Relaxed structures from a DFT study of S substituting for Si at the coincidence interface of Pnma NiSi(010) with two sheets of graphene

They can include metastable forms and reference structures, such as a clean host or a free molecule. Learned potentials proposed many of the starting structures, and made any amorphous part.

A periodic cell (C84Ni65Si65), relaxed in r2SCAN+rVV10 with the first 58 atoms held:
214
Lattice="5.0979 5.5565 0 -10.1958 11.1131 0 0.3987 -1.5391 21.9629" pbc="T T T"
C 0.135 -0.316 16.065
C -0.919 0.656 16.063
C 1.834 1.535 16.065
C -0.594 2.065 16.065
C 0.781 2.507 16.068
C -3.021 2.595 16.069
C -1.647 3.036 16.068
C 3.533 3.387 16.069
C 1.106 3.917 16.067
C -1.322 4.446 16.077
C 2.48 4.359 16.07
C 0.053 4.889 16.073
C -3.749 4.976 16.093
C -2.375 5.417 16.093
C 2.805 5.77 16.07
C -4.802 5.947 16.101
C 0.378 6.3 16.075
C 1.752 6.742 16.068
C -2.049 6.828 16.102
C -0.675 7.27 16.094
C -4.477 7.357 16.11
C -3.103 7.799 16.105
C -6.905 7.886 16.104
C -5.531 8.328 16.111
C -0.35 8.68 16.095
C -7.959 8.858 16.09
C 1.024 9.122 16.084
C -2.778 9.209 16.11
C -5.206 9.739 16.106
C -1.403 9.651 16.106
C -3.831 10.181 16.111
C -7.634 10.268 16.077
C -6.26 10.71 16.086
C -1.078 11.061 16.106
C -8.687 11.239 16.065
C -3.506 11.59 16.111
C -2.132 12.033 16.112
C -5.935 12.12 16.08
C -4.56 12.562 16.097
C -6.988 13.09 16.068
C -4.235 13.972 16.084
C -5.289 14.943 16.072
Si -0.189 -0.457 19.531
Si -2.741 3.088 19.543
Si 2.358 3.109 19.535
Si -5.304 5.098 19.546
Si -0.199 5.089 19.543
Si -2.754 8.647 19.548
Si -7.851 8.66 19.534
Si -5.306 10.656 19.54
Ni 0.627 1.664 19.604
Ni -1.927 6.532 19.612
Ni 3.173 6.527 19.611
Ni -4.482 7.213 19.619
Ni 0.625 7.204 19.621
Ni -7.029 12.102 19.615
Ni -1.935 12.096 19.614
Ni -4.481 12.772 19.607
Si -3.165 4.693 0.845
Si -5.726 6.563 0.837
Si -3.176 10.253 0.836
Si -5.729 12.135 0.838
Si -0.613 1.013 0.856
Ni -2.298 2.508 0.881
Ni 0.251 3.206 0.887
Si 1.93 4.717 0.856
Si -0.615 6.552 0.852
Ni -7.407 8.076 0.875
Ni -2.302 8.06 0.869
Ni 0.251 8.746 0.874
Ni -4.857 8.754 0.868
Si -8.276 10.278 0.85
Ni -7.405 13.638 0.885
Ni -4.854 14.325 0.875
Si 1.197 1.945 2.546
Si -1.344 3.781 2.537
Ni -4.768 5.283 2.508
Ni 0.338 5.29 2.541
Ni -2.216 5.962 2.518
Ni 2.893 5.981 2.54
Si -3.91 7.46 2.499
Si 1.203 7.474 2.527
Si -1.357 9.338 2.51
Si -6.461 9.367 2.509
Ni -9.861 10.871 2.538
Ni -4.772 10.862 2.504
Ni -7.317 11.55 2.527
Ni -2.226 11.528 2.505
Si -3.91 13.044 2.513
Si -6.452 14.917 2.531
Ni -7.41 8.085 4.148
Ni -4.866 8.744 4.148
Si -3.188 10.236 4.144
Si -0.613 1.015 4.22
Ni -2.298 2.514 4.199
Ni 0.253 3.204 4.219
Si -3.172 4.691 4.178
Si 1.944 4.721 4.217
Si -5.733 6.557 4.159
Si -0.629 6.558 4.188
Ni -2.325 8.051 4.151
Ni 0.238 8.744 4.168
Si -8.268 10.289 4.202
Si -5.711 12.146 4.175
Ni -7.395 13.654 4.205
Ni -4.851 14.334 4.17
Ni -4.788 5.262 5.811
Ni 0.33 5.287 5.837
Ni -2.244 5.963 5.832
Si -3.945 7.461 5.836
Si -1.39 9.315 5.823
Si -6.425 9.378 5.799
Ni -4.761 10.87 5.827
Ni -2.256 11.515 5.765
Ni -7.288 11.573 5.849
Si 1.221 1.96 5.909
Si -1.371 3.784 5.898
Si 3.79 3.789 5.898
Ni 2.881 5.997 5.894
Si 1.21 7.503 5.857
Ni -9.857 10.881 5.877
Si -3.901 13.076 5.853
Si -5.879 6.473 7.41
Ni -7.393 8.142 7.387
Ni 0.21 8.773 7.45
Si -3.183 10.198 7.444
Si 1.913 4.707 7.547
Si -0.625 6.581 7.462
Ni -2.375 8.037 7.456
Ni -4.879 8.684 7.546
Si -8.222 10.28 7.517
Si -5.659 12.139 7.524
Ni -4.795 14.334 7.536
Si -0.643 1.051 7.566
Ni 2.845 2.545 7.57
Ni -2.34 2.603 7.604
Ni 0.247 3.197 7.569
Si -3.239 4.804 7.607
Ni -5.057 5.184 9.025
Ni 0.353 5.33 9.045
Ni 2.843 6.061 9.05
Ni 0.414 -0.232 9.052
Si -1.396 3.974 9.145
Ni -2.119 6.169 9.129
Ni -4.594 10.909 9.099
Ni -7.245 11.519 9.089
Si 1.228 1.859 9.162
Si 3.703 4.03 9.178
Si -4.034 7.254 9.153
Si 1.073 7.469 9.216
Si -6.409 9.473 9.213
Si -3.471 12.991 9.276
Si -1.134 8.529 9.407
Ni -6.303 7.282 9.515
Si -2.229 10.764 9.601
Ni -5.609 13.203 9.6
C 0.188 -0.283 12.683
C 0.512 1.127 12.685
C 1.887 1.569 12.689
C -1.915 1.656 12.691
C -0.54 2.098 12.688
C -2.968 2.628 12.714
C 2.211 2.979 12.685
C 3.586 3.423 12.683
C -0.216 3.508 12.698
C -2.643 4.037 12.725
C 1.159 3.951 12.69
C -1.268 4.48 12.718
C 3.911 4.832 12.684
C -3.695 5.009 12.746
C 1.483 5.36 12.694
C 2.858 5.803 12.685
C -0.944 5.889 12.731
C 0.431 6.331 12.719
C 0.755 7.741 12.731
C -6.526 9.33 12.739
C -5.151 9.772 12.749
C -8.954 9.859 12.697
C -7.579 10.301 12.71
C -4.827 11.181 12.738
C -7.256 11.71 12.696
C -5.88 12.152 12.7
C -3.128 13.034 12.749
C -5.556 13.563 12.685
C -4.179 14.006 12.711
C -3.371 6.418 12.758
C -5.797 6.948 12.77
C -1.996 6.859 12.752
C -4.423 7.39 12.769
C -6.85 7.92 12.756
C -1.672 8.27 12.768
C -0.297 8.713 12.758
C -4.099 8.799 12.767
C -2.725 9.241 12.779
C 0.028 10.123 12.761
C -2.4 10.652 12.778
C -1.024 11.095 12.779
C -3.454 11.625 12.764
Si -0.927 2.23 21.149
Si -3.484 5.942 21.143
Si 1.618 5.941 21.15
Si -6.043 7.804 21.147
Si -0.935 7.794 21.147
Si -3.49 11.512 21.146
Si 1.609 0.406 21.152
Ni -4.371 3.761 21.155
Ni 0.73 3.762 21.156
Ni -1.82 4.417 21.161
Ni 3.285 4.427 21.161
Ni -9.47 9.332 21.157
Ni -4.38 9.328 21.155
Ni -6.927 9.989 21.154
Ni -1.828 9.981 21.155
Si -6.034 13.36 21.15

A slab (C84Ni65SSi64), relaxed in r2SCAN+rVV10 with the first 58 atoms held:
214
Lattice="5.0979 5.5565 0 -10.1958 11.1131 0 0 0 31.92" pbc="T T F"
C -0.594 2.065 9.863
C 0.781 2.507 9.867
C -1.647 3.036 9.866
C 1.106 3.917 9.866
C -1.322 4.446 9.875
C 2.48 4.359 9.868
C 0.053 4.889 9.871
C -3.749 4.976 9.891
C -2.375 5.417 9.891
C 2.805 5.77 9.868
C -4.802 5.947 9.9
C 4.179 6.213 9.862
C 0.378 6.3 9.873
C 1.752 6.742 9.866
C -2.049 6.828 9.9
C -0.675 7.27 9.892
C -4.477 7.357 9.908
C -3.103 7.799 9.903
C -6.905 7.886 9.902
C 2.077 8.152 9.867
C -5.531 8.328 9.909
C -0.35 8.68 9.893
C -7.959 8.858 9.888
C 1.024 9.122 9.882
C -2.778 9.209 9.908
C -5.206 9.739 9.904
C -1.403 9.651 9.904
C -3.831 10.181 9.909
C -7.634 10.268 9.876
C -6.26 10.71 9.884
C -1.078 11.061 9.904
C -8.687 11.239 9.863
C -3.506 11.59 9.909
C -2.132 12.033 9.91
C -5.935 12.12 9.878
C -8.362 12.648 9.864
C -4.56 12.562 9.895
C -6.988 13.09 9.866
C -4.235 13.972 9.882
C -6.663 14.5 9.867
C -5.289 14.943 9.87
C -4.963 16.354 9.863
Si -2.741 3.088 13.341
Si 2.358 3.109 13.333
Si -0.199 5.089 13.341
Si -2.754 8.647 13.346
Si -7.851 8.66 13.332
Si -5.306 10.656 13.338
Si -0.206 10.655 13.345
Si -5.287 16.213 13.329
Ni 0.627 1.664 13.402
Ni -1.927 6.532 13.411
Ni 3.173 6.527 13.409
Ni -4.482 7.213 13.417
Ni 0.625 7.204 13.419
Ni -7.029 12.102 13.413
Ni -1.935 12.096 13.412
Ni -4.481 12.772 13.406
C 0.356 1.05 6.505
C -0.698 2.023 6.505
C 2.055 2.902 6.505
C -0.373 3.432 6.506
C 1.001 3.876 6.505
C -2.8 3.961 6.512
C -1.426 4.405 6.51
C 3.754 4.755 6.505
C -3.854 4.934 6.518
C 1.327 5.284 6.506
C 2.7 5.728 6.505
C -1.101 5.813 6.513
C -3.529 6.342 6.52
C 0.273 6.257 6.51
C -2.155 6.786 6.518
C -5.956 6.872 6.523
C 3.026 7.136 6.506
C -4.582 7.315 6.523
C 0.598 7.665 6.512
C -7.01 7.845 6.521
C 1.972 8.109 6.51
C -1.829 8.194 6.52
C -0.455 8.638 6.518
C -4.257 8.724 6.523
C -2.883 9.168 6.523
C -6.684 9.253 6.518
C -5.31 9.697 6.521
C -0.13 10.047 6.52
C -7.738 10.226 6.513
C -2.558 10.576 6.523
C -1.184 11.02 6.523
C -4.985 11.105 6.519
C -3.611 11.549 6.521
C -7.413 11.634 6.51
C -6.039 12.078 6.513
C -8.466 12.607 6.506
C -3.286 12.957 6.519
C -5.713 13.486 6.51
C -4.34 13.93 6.513
C -6.767 14.459 6.506
C -4.014 15.339 6.51
C -5.068 16.312 6.506
Si -0.93 2.235 14.944
Si -3.484 5.947 14.947
Si -6.042 7.804 14.944
Si -0.932 7.8 14.943
Si -8.589 11.517 14.949
Si -3.494 11.511 14.945
Si -6.038 13.358 14.949
Ni 0.731 3.765 14.955
Ni -1.821 4.421 14.961
Ni 3.281 4.427 14.96
Si 1.618 5.947 14.953
Ni -4.379 9.327 14.955
Ni 0.73 9.321 14.954
Ni -6.93 9.987 14.956
Ni -1.83 9.983 14.956
Ni -4.375 14.886 14.956
Ni 0.643 1.662 16.645
Si -2.767 3.16 16.61
Si 2.324 3.173 16.616
Si -0.212 5.019 16.614
Ni -1.894 6.53 16.631
Ni 3.2 6.53 16.643
Ni -4.456 7.215 16.636
Ni 0.651 7.211 16.643
Si -7.884 8.727 16.608
Si -2.777 8.718 16.602
Si -5.334 10.584 16.609
Si -0.222 10.581 16.606
Ni -7.01 12.094 16.646
Ni -1.908 12.092 16.628
Ni -4.465 12.777 16.637
Si -5.321 16.138 16.617
Si -0.943 2.245 18.3
Ni 0.739 3.756 18.302
Ni -1.806 4.429 18.277
Ni 3.281 4.433 18.302
Si -3.494 5.933 18.272
Si 1.605 5.943 18.3
Si -6.067 7.817 18.275
Si -0.948 7.815 18.277
Ni -4.374 9.318 18.281
Ni 0.74 9.312 18.288
Ni -6.936 9.996 18.286
Ni -1.822 9.995 18.263
Si -8.616 11.506 18.305
Si -3.515 11.497 18.274
Si -6.068 13.368 18.299
Ni -4.38 14.877 18.297
Si -2.746 3.154 19.939
Ni -1.898 6.538 19.923
Ni -4.455 7.219 19.906
Si -7.894 8.718 19.945
Si -2.758 8.719 19.925
Si -5.345 10.599 19.925
Si -0.227 10.603 19.919
Ni -1.924 12.086 19.917
Ni -4.473 12.772 19.937
Ni 0.64 1.652 19.983
Si 2.324 3.174 19.982
Si -0.217 5.03 19.952
Ni 3.201 6.535 19.967
Ni 0.645 7.214 19.951
Ni -7.023 12.101 19.966
Si -5.328 16.128 19.987
Ni -4.388 9.303 21.526
Ni 0.74 9.315 21.527
Ni 0.72 3.755 21.622
Ni -1.817 4.455 21.596
Si -3.462 5.982 21.602
Si 1.613 5.954 21.628
Si -6.061 7.8 21.571
Si -0.995 7.82 21.63
Ni -6.95 9.983 21.59
Ni -1.824 9.994 21.588
Si -3.522 11.491 21.612
Ni -4.384 14.864 21.646
Si -0.95 2.228 21.683
Ni 3.264 4.434 21.664
Si -8.618 11.507 21.677
Si -6.033 13.337 21.658
Si -0.262 5.098 23.243
Ni -4.456 7.234 23.194
Ni 0.625 7.271 23.171
Si -5.367 10.514 23.225
Si -0.201 10.565 23.18
Ni -1.885 12.05 23.194
Si 2.295 3.122 23.311
Si -2.81 3.26 23.287
Si -7.85 8.631 23.272
Si -2.835 8.838 23.285
Ni -6.998 12.073 23.296
Ni -4.433 12.704 23.297
Si -5.357 16.152 23.339
Ni 0.63 1.608 23.394
Ni 3.155 6.606 23.383
Ni -1.932 6.708 23.425
Ni 0.717 3.796 24.757
Ni 3.216 4.482 24.792
Ni -1.809 4.623 24.832
Ni -4.438 9.246 24.779
Ni 0.743 9.35 24.815
Ni -4.315 14.831 24.784
Si -1.042 2.47 24.902
Ni -6.887 9.76 24.892
Si -3.22 11.173 24.926
Si -8.504 11.324 24.941
Si 1.447 5.92 24.992
Si -3.695 5.959 24.958
Si -6.029 7.641 25.03
Si -6.131 13.549 24.96
Si -0.532 7.263 25.189
Ni -1.051 10.96 25.334
Ni -5.36 11.547 25.285
S -0.693 8.989 26.471

A slab (C84Ni65SSi64), relaxed in r2SCAN+rVV10 with the first 58 atoms held:
214
Lattice="5.0979 5.5565 0 -10.1958 11.1131 0 0 0 31.92" pbc="T T F"
C -0.594 2.065 9.863
C 0.781 2.507 9.867
C -1.647 3.036 9.866
C 1.106 3.917 9.866
C -1.322 4.446 9.875
C 2.48 4.359 9.868
C 0.053 4.889 9.871
C -3.749 4.976 9.891
C -2.375 5.417 9.891
C 2.805 5.77 9.868
C -4.802 5.947 9.9
C 4.179 6.213 9.862
C 0.378 6.3 9.873
C 1.752 6.742 9.866
C -2.049 6.828 9.9
C -0.675 7.27 9.892
C -4.477 7.357 9.908
C -3.103 7.799 9.903
C -6.905 7.886 9.902
C 2.077 8.152 9.867
C -5.531 8.328 9.909
C -0.35 8.68 9.893
C -7.959 8.858 9.888
C 1.024 9.122 9.882
C -2.778 9.209 9.908
C -5.206 9.739 9.904
C -1.403 9.651 9.904
C -3.831 10.181 9.909
C -7.634 10.268 9.876
C -6.26 10.71 9.884
C -1.078 11.061 9.904
C -8.687 11.239 9.863
C -3.506 11.59 9.909
C -2.132 12.033 9.91
C -5.935 12.12 9.878
C -8.362 12.648 9.864
C -4.56 12.562 9.895
C -6.988 13.09 9.866
C -4.235 13.972 9.882
C -6.663 14.5 9.867
C -5.289 14.943 9.87
C -4.963 16.354 9.863
Si -2.741 3.088 13.341
Si 2.358 3.109 13.333
Si -0.199 5.089 13.341
Si -2.754 8.647 13.346
Si -7.851 8.66 13.332
Si -5.306 10.656 13.338
Si -0.206 10.655 13.345
Si -5.287 16.213 13.329
Ni 0.627 1.664 13.402
Ni -1.927 6.532 13.411
Ni 3.173 6.527 13.409
Ni -4.482 7.213 13.417
Ni 0.625 7.204 13.419
Ni -7.029 12.102 13.413
Ni -1.935 12.096 13.412
Ni -4.481 12.772 13.406
C 0.443 1.09 6.505
C -0.611 2.063 6.505
C 2.142 2.942 6.505
C -0.285 3.472 6.505
C 1.089 3.916 6.505
C -2.713 4.001 6.512
C -1.339 4.445 6.51
C 3.842 4.795 6.505
C -3.766 4.974 6.518
C 1.414 5.324 6.506
C 2.788 5.768 6.505
C -1.014 5.853 6.512
C 0.36 6.297 6.51
C -3.441 6.382 6.52
C -2.067 6.826 6.518
C -5.869 6.912 6.523
C 3.113 7.176 6.505
C -4.495 7.355 6.523
C 0.686 7.705 6.512
C -6.922 7.885 6.521
C 2.06 8.149 6.509
C -1.742 8.235 6.52
C -0.368 8.678 6.518
C -4.169 8.764 6.523
C -2.795 9.207 6.523
C -6.597 9.293 6.518
C -5.223 9.737 6.521
C -0.043 10.087 6.52
C -7.651 10.266 6.513
C -2.47 10.616 6.523
C -4.898 11.145 6.519
C -1.096 11.06 6.523
C -3.524 11.589 6.521
C -7.325 11.674 6.51
C -5.951 12.118 6.513
C -8.379 12.647 6.506
C -3.198 12.997 6.519
C -5.626 13.526 6.51
C -4.252 13.97 6.513
C -6.68 14.499 6.506
C -3.927 15.379 6.51
C -4.98 16.352 6.506
Si -0.932 2.232 14.948
Si -3.483 5.944 14.944
Si -6.043 7.807 14.944
Si -0.935 7.794 14.945
Si -3.489 11.514 14.947
Si -6.036 13.363 14.948
Ni 0.728 3.764 14.956
Ni -1.822 4.417 14.959
Ni 3.28 4.429 14.964
Si 1.616 5.945 14.953
Ni -4.378 9.329 14.952
Ni 0.728 9.318 14.954
Ni -6.929 9.99 14.957
Ni -1.829 9.982 14.956
Si -8.587 11.524 14.953
Ni -4.372 14.891 14.953
Ni 0.643 1.668 16.648
Si -2.768 3.16 16.614
Si 2.32 3.181 16.621
Si -0.223 5.01 16.62
Ni -1.902 6.522 16.633
Ni -4.457 7.213 16.629
Ni 0.646 7.206 16.639
Si -7.878 8.737 16.611
Si -2.774 8.712 16.598
Si -5.329 10.597 16.601
Si -0.227 10.58 16.601
Ni -7.004 12.106 16.649
Ni -1.904 12.096 16.636
Ni -4.458 12.785 16.637
Si -5.317 16.145 16.618
Ni 3.196 6.532 16.651
Si -0.948 2.244 18.308
Ni 0.731 3.756 18.316
Ni -1.819 4.422 18.3
Ni 3.28 4.444 18.301
Si -3.505 5.923 18.271
Si 1.587 5.935 18.298
Si -6.054 7.831 18.27
Si -0.965 7.796 18.283
Ni -4.365 9.322 18.264
Ni 0.725 9.301 18.272
Ni -6.917 10.011 18.281
Ni -1.826 9.986 18.267
Si -8.605 11.522 18.31
Si -3.507 11.502 18.273
Si -6.052 13.388 18.291
Ni -4.364 14.893 18.298
Si -2.791 3.146 19.946
Ni -1.927 6.518 19.942
Ni -4.462 7.205 19.916
Ni 0.619 7.202 19.939
Si -7.857 8.74 19.948
Si -2.781 8.701 19.919
Si -5.302 10.603 19.935
Si -0.233 10.577 19.922
Ni -6.99 12.114 19.944
Ni -1.907 12.105 19.904
Ni -4.448 12.79 19.93
Ni 0.643 1.67 19.995
Si 2.326 3.184 19.983
Si -0.235 5.017 19.981
Ni 3.186 6.531 19.96
Si -5.319 16.152 19.973
Ni -1.843 9.982 21.538
Ni -1.863 4.411 21.597
Ni 3.271 4.46 21.634
Si -3.542 5.933 21.619
Si 1.583 5.973 21.639
Si -6.017 7.84 21.559
Si -1.003 7.761 21.646
Ni -4.346 9.334 21.599
Ni 0.691 9.28 21.578
Ni -6.88 10.022 21.596
Si -8.557 11.514 21.639
Si -3.481 11.538 21.616
Si -6.009 13.364 21.635
Ni -4.347 14.888 21.606
Si -0.983 2.248 21.659
Ni 0.709 3.776 21.666
Ni 0.58 7.212 23.232
Si -2.761 8.672 23.243
Si -0.327 10.503 23.197
Ni -1.876 12.166 23.163
Ni 0.67 1.649 23.277
Si 2.357 3.149 23.273
Si -2.882 3.19 23.316
Si -0.301 5.093 23.302
Ni -2.047 6.5 23.259
Ni 3.157 6.569 23.329
Ni -4.498 7.194 23.29
Si -7.823 8.757 23.282
Si -5.265 10.617 23.263
Ni -6.955 12.123 23.312
Ni -4.389 12.809 23.268
Si -5.317 16.171 23.282
Ni 0.775 3.772 24.726
Si -0.949 2.361 24.837
Ni -1.835 4.429 24.794
Ni 3.278 4.514 24.777
Ni -6.864 10.023 24.844
Ni -4.304 14.905 24.805
Si -3.58 5.792 24.946
Si 1.523 5.916 24.939
Ni 0.496 9.244 24.905
Ni -4.204 9.445 24.859
Si -8.599 11.453 24.933
Si -5.992 8.002 24.996
Si -6.127 13.598 24.991
Si -3.07 11.562 25.079
Si -1.848 9.413 25.339
Ni -0.759 11.392 25.251
Ni -5.213 11.687 25.318
S 0.526 7.379 26.08

A slab (C84Ni65SSi64), relaxed in r2SCAN+rVV10 with the first 58 atoms held:
214
Lattice="5.0979 5.5565 0 -10.1958 11.1131 0 0 0 31.92" pbc="T T F"
C -0.594 2.065 9.863
C 0.781 2.507 9.867
C -1.647 3.036 9.866
C 1.106 3.917 9.866
C -1.322 4.446 9.875
C 2.48 4.359 9.868
C 0.053 4.889 9.871
C -3.749 4.976 9.891
C -2.375 5.417 9.891
C 2.805 5.77 9.868
C -4.802 5.947 9.9
C 4.179 6.213 9.862
C 0.378 6.3 9.873
C 1.752 6.742 9.866
C -2.049 6.828 9.9
C -0.675 7.27 9.892
C -4.477 7.357 9.908
C -3.103 7.799 9.903
C -6.905 7.886 9.902
C 2.077 8.152 9.867
C -5.531 8.328 9.909
C -0.35 8.68 9.893
C -7.959 8.858 9.888
C 1.024 9.122 9.882
C -2.778 9.209 9.908
C -5.206 9.739 9.904
C -1.403 9.651 9.904
C -3.831 10.181 9.909
C -7.634 10.268 9.876
C -6.26 10.71 9.884
C -1.078 11.061 9.904
C -8.687 11.239 9.863
C -3.506 11.59 9.909
C -2.132 12.033 9.91
C -5.935 12.12 9.878
C -8.362 12.648 9.864
C -4.56 12.562 9.895
C -6.988 13.09 9.866
C -4.235 13.972 9.882
C -6.663 14.5 9.867
C -5.289 14.943 9.87
C -4.963 16.354 9.863
Si -2.741 3.088 13.341
Si 2.358 3.109 13.333
Si -0.199 5.089 13.341
Si -2.754 8.647 13.346
Si -7.851 8.66 13.332
Si -5.306 10.656 13.338
Si -0.206 10.655 13.345
Si -5.287 16.213 13.329
Ni 0.627 1.664 13.402
Ni -1.927 6.532 13.411
Ni 3.173 6.527 13.409
Ni -4.482 7.213 13.417
Ni 0.625 7.204 13.419
Ni -7.029 12.102 13.413
Ni -1.935 12.096 13.412
Ni -4.481 12.772 13.406
C 0.429 1.161 6.504
C -0.624 2.134 6.504
C 2.129 3.013 6.504
C -0.299 3.542 6.505
C 1.075 3.986 6.505
C -2.727 4.071 6.512
C -1.353 4.515 6.51
C 3.828 4.865 6.504
C -3.78 5.044 6.517
C 1.4 5.394 6.505
C 2.774 5.838 6.504
C -1.027 5.923 6.512
C 0.347 6.367 6.51
C -3.455 6.453 6.52
C -2.081 6.896 6.518
C -5.882 6.982 6.522
C 3.1 7.246 6.505
C -4.509 7.426 6.522
C 0.672 7.776 6.512
C -6.936 7.955 6.52
C 2.046 8.22 6.509
C -1.756 8.305 6.52
C -0.382 8.749 6.517
C -4.183 8.834 6.522
C -2.809 9.278 6.522
C -6.611 9.363 6.517
C -5.237 9.807 6.52
C -9.038 9.892 6.509
C -0.056 10.157 6.519
C -7.664 10.336 6.512
C -2.484 10.686 6.522
C -1.11 11.13 6.522
C -4.911 11.215 6.518
C -7.339 11.745 6.509
C -3.538 11.659 6.52
C -5.965 12.188 6.512
C -8.393 12.718 6.505
C -3.212 13.068 6.518
C -5.64 13.597 6.509
C -4.266 14.041 6.512
C -6.693 14.57 6.505
C -4.994 16.422 6.505
Si -0.929 2.233 14.945
Si -3.485 5.945 14.945
Si -6.044 7.805 14.946
Si -0.933 7.796 14.944
Si -3.492 11.516 14.948
Si -6.035 13.363 14.947
Ni 0.732 3.763 14.955
Ni -1.821 4.418 14.961
Ni 3.283 4.428 14.96
Si 1.619 5.944 14.952
Ni -4.38 9.329 14.953
Ni 0.729 9.319 14.952
Ni -6.929 9.989 14.955
Ni -1.831 9.983 14.957
Si -8.588 11.519 14.95
Ni -4.372 14.889 14.953
Ni 0.649 1.664 16.645
Si -2.765 3.153 16.609
Si 2.331 3.181 16.624
Si -0.215 5.013 16.615
Ni -1.898 6.524 16.629
Ni 3.203 6.527 16.645
Ni -4.462 7.215 16.635
Ni 0.651 7.204 16.64
Si -7.883 8.738 16.612
Si -2.78 8.713 16.598
Si -5.331 10.594 16.604
Si -0.229 10.581 16.599
Ni -7.005 12.103 16.645
Ni -1.91 12.097 16.638
Ni -4.462 12.785 16.64
Si -5.317 16.136 16.621
Si -0.946 2.24 18.303
Ni 0.738 3.752 18.301
Ni -1.813 4.421 18.279
Ni 3.293 4.437 18.321
Si -3.507 5.918 18.262
Si 1.612 5.935 18.297
Si -6.066 7.832 18.274
Si -0.957 7.806 18.271
Ni -4.375 9.327 18.274
Ni 0.734 9.302 18.271
Ni -6.923 10.008 18.287
Ni -1.829 9.991 18.258
Si -8.604 11.514 18.308
Si -3.516 11.511 18.285
Si -6.053 13.373 18.303
Ni -4.368 14.885 18.308
Si -2.762 3.151 19.944
Ni -1.92 6.516 19.908
Ni -4.464 7.206 19.903
Ni 0.642 7.207 19.93
Si -2.78 8.7 19.905
Si -5.321 10.606 19.942
Si -0.237 10.577 19.918
Ni -1.915 12.101 19.908
Ni 0.644 1.661 19.978
Si 2.332 3.167 19.982
Si -0.226 5.022 19.95
Ni 3.208 6.535 19.984
Si -7.877 8.746 19.967
Ni -7.003 12.111 19.97
Ni -4.462 12.79 19.962
Si -5.307 16.138 20.003
Ni -1.85 9.972 21.541
Ni 0.734 3.767 21.612
Ni -1.837 4.426 21.596
Si -3.536 5.926 21.589
Si 1.611 5.985 21.632
Si -6.018 7.822 21.558
Si -0.99 7.781 21.583
Ni -4.357 9.329 21.579
Ni 0.718 9.286 21.565
Ni -6.898 10.032 21.606
Si -3.493 11.532 21.627
Si -0.93 2.24 21.694
Ni 3.252 4.436 21.66
Si -8.58 11.557 21.694
Si -6.034 13.329 21.706
Ni -4.37 14.891 21.67
Si -0.227 5.088 23.217
Ni -1.983 6.519 23.221
Ni 0.606 7.263 23.216
Si -7.765 8.691 23.243
Si -2.784 8.671 23.221
Si -0.36 10.489 23.181
Ni -1.885 12.128 23.167
Si 2.311 3.143 23.349
Ni -4.473 7.144 23.293
Si -5.278 10.584 23.268
Ni -4.389 12.805 23.321
Si -5.38 16.218 23.254
Ni 0.626 1.636 23.415
Si -2.844 3.292 23.372
Ni 3.156 6.652 23.396
Ni -6.993 12.108 23.399
Ni -4.236 15.006 24.669
Ni 0.737 3.847 24.775
Ni 3.268 4.529 24.785
Ni 0.43 9.203 24.802
Si -1.006 2.504 24.906
Ni -1.734 4.674 24.891
Si -3.662 5.729 24.936
Ni -4.199 9.354 24.851
Ni -6.859 9.922 24.861
Si -5.973 13.639 24.937
Si 1.487 5.955 24.982
Si -5.98 7.895 24.993
Si -3.073 11.413 25.074
Si -0.732 6.979 25.192
Ni -0.823 11.269 25.312
S -8.424 11.35 25.256
Ni -5.218 11.619 25.318
Si -1.839 9.196 25.435
